Relaxed surfaces of Li2FeAlO4 (C2221)

Miller indices refer to the conventional cell with roughly a = 7.5 Å, b = 7.4 Å, c = 6.3 Å. A slab's termination, or an adsorbate's site, needn't be the most stable one. Unless it was free, the lattice is the bulk crystal's, which may come from another functional.

A (110) slab (4 Al, 4 Fe, 8 Li and 16 O atoms), relaxed in r2SCAN with the first 16 atoms held:
32
Lattice="5.2722 0 0 0 6.3129 0 0 0 22.8451" pbc="T T F"
O 1.53 4.674 9.632
Al 3.517 1.578 9.701
Li 3.573 4.735 9.758
O 1.755 1.639 9.86
Li 0.934 0 10.448
O 4.271 3.023 10.365
O 4.174 0.134 10.461
Fe 0.878 3.156 10.503
Fe 4.294 0 12.342
Li 4.239 3.156 12.397
O 0.998 3.29 12.384
O 0.901 6.179 12.48
O 3.417 4.796 12.986
Li 1.599 1.578 13.087
Al 1.655 4.735 13.144
O 3.643 1.517 13.213
O 0.96 3.218 7.203
Li 4.446 3.131 7.273
O 0.944 6.155 7.29
Fe 4.429 6.243 7.318
Li 1.633 1.617 7.74
O 3.451 4.754 7.667
Al 1.663 4.614 7.845
O 3.694 1.482 7.929
O 1.478 4.639 14.915
Al 3.51 1.458 15
Li 3.539 4.773 15.105
O 1.722 1.597 15.178
Fe 0.743 3.087 15.526
O 4.212 0.061 15.642
O 4.229 2.999 15.554
Li 0.726 6.288 15.572

A (111) slab (6 Al, 6 Fe, 12 Li and 24 O atoms, net moment 1 μB), relaxed in r2SCAN with the first 16 atoms held:
48
Lattice="5.2722 0 0 0.0498 8.2248 0 0 0 25.7474" pbc="T T F"
Li 1.649 4.99 11.117
O 3.692 4.863 11.174
Li 4.289 6.644 11.598
O 1.048 6.755 11.674
Li 0.934 2.091 12.126
O 4.174 2.185 12.221
Al 3.517 3.781 12.564
O 1.755 3.726 12.725
O 3.467 7.525 13.101
Al 1.705 7.376 13.183
O 0.901 0.686 13.6
Fe 4.294 0.877 13.579
O 4.271 4.464 14
Fe 0.878 4.478 14.191
O 1.53 6.201 14.495
Li 3.573 6.167 14.631
Li 1.7 0.239 7.134
O 3.595 0.055 7.208
Li 4.423 1.668 7.624
O 0.967 1.755 7.75
Li 0.946 5.459 8.257
O 4.31 5.601 8.297
Al 3.572 7.175 8.551
O 1.81 7.025 8.732
Al 1.673 2.468 9.125
O 3.449 2.68 9.059
Fe 4.329 4.232 9.517
O 0.934 4.026 9.58
O 4.315 7.861 10.009
Fe 0.925 7.888 10.135
O 1.578 1.348 10.527
Li 3.565 1.327 10.573
Li 1.631 1.653 15.084
O 3.637 1.496 15.235
Li 4.229 3.257 15.636
O 1.008 3.383 15.759
Li 0.971 6.941 16.159
O 4.148 7.045 16.253
Al 3.43 0.399 16.598
O 1.676 0.345 16.745
Al 1.647 4.019 17.281
O 3.42 4.077 17.28
Fe 4.389 5.63 17.411
O 0.929 5.571 17.613
Fe 0.701 1.262 17.991
O 4.157 1.073 18.054
Li 3.368 2.657 18.615
O 1.454 2.81 18.564

A (221) slab (10 Al, 10 Fe, 20 Li and 40 O atoms, net moment 1 μB), relaxed in r2SCAN with the first 32 atoms held:
80
Lattice="5.2722 0 0 0.0498 13.6823 0 0 0 26.9871" pbc="T T F"
Al 3.517 5.914 11.272
Li 0.934 4.17 11.353
O 4.174 4.288 11.416
O 1.755 5.909 11.441
Li 4.239 0.506 11.935
O 0.998 0.634 11.974
Li 1.649 12.466 11.964
O 3.692 12.361 12.056
O 4.271 6.991 12.441
O 1.53 8.797 12.401
Li 3.573 8.805 12.54
Fe 0.878 7.061 12.62
O 3.417 1.792 13.11
Fe 4.294 3.44 13.1
Al 1.655 1.674 13.232
O 0.901 3.264 13.176
Al 3.517 11.739 13.704
Li 0.934 9.995 13.785
O 4.174 10.113 13.849
O 1.755 11.734 13.874
Li 1.599 4.609 14.396
Li 4.239 6.331 14.367
O 0.998 6.46 14.407
O 3.643 4.504 14.489
O 1.48 0.94 14.833
O 4.271 12.816 14.874
Li 3.524 0.948 14.973
Fe 0.878 12.887 15.052
O 3.417 7.617 15.542
Fe 4.294 9.265 15.533
O 0.901 9.089 15.609
Al 1.655 7.5 15.665
Li 1.717 0.891 7.115
O 3.602 0.719 7.244
Li 4.457 2.356 7.151
O 0.983 2.519 7.262
O 3.478 3.799 8.188
Al 1.701 3.6 8.35
O 0.963 5.223 8.418
Fe 4.445 5.302 8.448
Al 3.523 0.085 8.858
O 1.762 -0.001 9.088
Li 0.938 12.052 9.081
O 4.303 12.186 9.084
Li 1.646 6.726 9.464
O 3.708 6.508 9.607
O 0.963 8.408 9.609
Li 4.434 8.324 9.66
O 4.269 1.177 10.046
O 1.603 2.966 10.031
Fe 0.88 1.244 10.162
Li 3.539 2.922 10.166
Al 1.664 9.46 10.743
O 3.447 9.635 10.684
Fe 4.332 11.262 10.665
O 0.937 11.091 10.77
Al 3.452 3.886 16.122
Li 0.929 2.137 16.212
O 4.104 2.267 16.262
O 1.694 3.87 16.309
Li 1.663 10.449 16.723
Li 4.217 12.129 16.795
O 3.6 10.348 16.908
O 0.997 12.287 16.876
Fe 0.724 5.108 17.242
O 4.199 4.955 17.295
O 1.492 6.755 17.276
Li 3.52 6.789 17.508
Fe 4.334 1.26 17.786
O 0.873 1.247 18.006
Al 1.642 13.351 18.131
O 3.411 13.422 18.11
Li 0.727 8.004 18.495
Al 3.492 9.579 18.532
O 4.22 8.059 18.592
O 1.716 9.625 18.76
Fe 0.723 10.885 19.592
O 4.195 10.784 19.661
O 1.459 12.537 19.701
Li 3.383 12.429 19.768

A (332) slab (14 Al, 14 Fe, 28 Li and 56 O atoms, net moment 1.9 μB), relaxed in r2SCAN with the first 48 atoms held:
112
Lattice="5.2722 0 0 0.0995 21.6761 0 0 0 26.5852" pbc="T T F"
O 4.321 14.187 11.536
O 3.467 8.945 11.617
Li 0.934 3.425 11.674
Al 1.705 8.815 11.726
Fe 0.928 14.237 11.722
O 1.58 15.986 11.699
Li 1.699 19.681 11.676
O 4.174 3.535 11.75
Al 3.517 5.167 11.789
O 0.951 10.401 11.848
Fe 4.344 10.584 11.793
Li 3.623 15.978 11.838
O 3.742 19.566 11.756
Li 4.338 21.395 11.841
O 1.098 21.519 11.894
O 1.755 5.144 11.957
O 4.271 6.107 13.072
O 3.417 0.865 13.152
O 1.53 7.906 13.234
Li 1.649 11.601 13.212
Li 0.984 17.021 13.209
Al 1.655 0.735 13.261
Fe 4.294 2.504 13.328
Fe 0.878 6.156 13.257
O 3.692 11.486 13.292
O 4.224 17.131 13.285
Al 3.567 18.763 13.324
O 0.901 2.32 13.384
Li 3.573 7.898 13.374
Li 4.289 13.315 13.376
O 1.048 13.438 13.43
O 1.805 18.74 13.492
O 4.321 19.703 14.607
Li 1.599 3.52 14.747
Li 0.934 8.941 14.744
O 3.467 14.461 14.688
O 3.643 3.406 14.827
O 4.174 9.051 14.821
Al 1.705 14.331 14.797
Fe 0.928 19.752 14.792
O 1.58 21.501 14.77
Li 4.239 5.235 14.912
Al 3.517 10.683 14.859
O 0.951 15.916 14.919
Fe 4.344 16.1 14.864
Li 3.623 21.494 14.909
O 0.998 5.358 14.965
O 1.755 10.659 15.027
Li 1.731 0.676 7.084
O 3.608 0.477 7.209
Li 4.464 2.11 7.294
O 0.989 2.275 7.421
O 3.485 3.43 8.498
Al 1.707 3.214 8.63
Li 1.76 14.319 8.596
O 3.64 14.114 8.722
Al 3.626 21.338 8.736
Li 4.475 15.772 8.831
Li 0.995 19.6 8.762
O 4.36 19.742 8.791
O 0.976 4.824 8.891
Fe 4.457 4.889 8.922
O 1.026 15.935 8.874
O 1.866 21.221 8.958
O 4.271 0.608 10.044
Li 1.663 6.212 10.093
Al 1.721 16.84 10.139
O 3.502 17.03 10.079
Fe 0.882 0.658 10.164
O 1.605 2.386 10.225
O 3.724 5.96 10.213
Al 3.565 13.254 10.232
Fe 4.383 18.637 10.246
Li 0.924 11.54 10.263
O 4.283 11.652 10.294
O 0.986 18.455 10.337
Li 3.54 2.324 10.351
Li 4.459 7.763 10.478
O 0.993 7.863 10.488
O 1.802 13.162 10.466
O 4.261 11.613 16.147
Fe 0.785 11.78 16.088
Fe 4.378 7.875 16.218
Li 1.715 17.142 16.177
Li 0.926 0.853 16.273
O 4.111 0.978 16.334
O 1.545 13.412 16.319
Al 3.441 2.592 16.379
Al 1.634 6.253 16.355
O 3.41 6.326 16.358
O 0.914 7.838 16.426
O 3.652 17.02 16.355
Li 4.268 18.802 16.441
O 1.687 2.56 16.545
Li 3.577 13.42 16.545
O 1.047 18.953 16.538
Fe 0.707 3.676 17.622
O 4.16 3.521 17.69
Li 0.776 14.516 17.668
Fe 4.435 21.483 17.741
O 1.454 5.312 17.848
O 4.27 14.556 17.774
Li 3.365 5.181 17.936
Al 3.542 16.074 17.881
Al 1.692 19.867 17.905
O 3.461 19.939 17.892
O 0.973 21.451 17.961
O 1.767 16.094 18.115
O 4.244 17.143 19.141
Fe 0.772 17.253 19.08
Li 3.433 18.764 19.426
O 1.508 18.882 19.374
